Relaxed structures from a DFT study of the aqueous cleavage of the Si-O bond of Si(CH3)3-OSiH3 (a cluster model of a low-k organosilicate) by water (helped by F⁻); 3 further explicit waters

They can include metastable forms and fragments. Learned potentials proposed many of the starting structures.

The reactants' complex (3 C, 1 F, 20 H, 5 O and 2 Si atoms, charge -1, singlet), relaxed in B3LYP-D4 in a continuum of water:
31
pbc="F F F"
C 0.723 -1.508 -0.726
Si 1.515 -0.16 0.279
C 2.097 1.253 -0.784
C 2.892 -0.815 1.349
O 0.312 0.451 1.305
Si 0.32 1.244 2.759
O -2.082 -1.319 1.465
F -3.528 -0.23 -0.432
O -1.145 0.963 -3.095
O -1.73 1.662 -0.434
O -2.728 -1.329 -2.62
H 0.393 -2.342 -0.086
H -0.148 -1.131 -1.283
H 1.449 -1.904 -1.456
H 2.509 2.066 -0.165
H 2.888 0.914 -1.474
H 1.27 1.662 -1.387
H 3.693 -1.235 0.718
H 2.532 -1.613 2.018
H 3.337 -0.018 1.968
H -1.026 1.824 2.958
H 1.34 2.322 2.748
H 0.626 0.294 3.855
H -1.254 -0.815 1.387
H -2.662 -0.933 0.755
H -1.65 0.121 -3.062
H -1.25 1.307 -2.179
H -2.452 0.974 -0.414
H -1.038 1.297 0.147
H -2.144 -2.057 -2.361
H -3.058 -0.942 -1.754

The products' complex (3 C, 1 F, 20 H, 5 O and 2 Si atoms, charge -1, singlet), relaxed in B3LYP-D4 in a continuum of water:
31
pbc="F F F"
C -0.796 1.909 1.752
Si 0.048 1.996 0.089
C 1.773 2.685 0.267
C -0.953 2.966 -1.146
O 1.16 -1.615 0.874
Si 0.31 -2.161 2.18
O 0.136 0.442 -0.544
F 1.339 -3.056 -1.139
O -1.203 -3.59 -1.235
O -2.22 -0.975 -1.13
O 1.226 -0.931 -2.765
H -0.9 2.915 2.193
H -1.803 1.469 1.662
H -0.214 1.292 2.457
H 1.743 3.71 0.675
H 2.29 2.72 -0.706
H 2.376 2.066 0.953
H -0.462 2.973 -2.133
H -1.959 2.532 -1.266
H -1.069 4.011 -0.816
H 0.652 -3.577 2.476
H -1.156 -2.066 1.952
H 0.67 -1.306 3.335
H 1.261 -2.235 0.06
H 0.549 -0.258 0.022
H -1.414 -4.088 -0.431
H -0.218 -3.439 -1.196
H -1.422 -0.439 -0.934
H -1.889 -1.901 -1.153
H 0.845 -0.294 -2.126
H 1.302 -1.756 -2.226
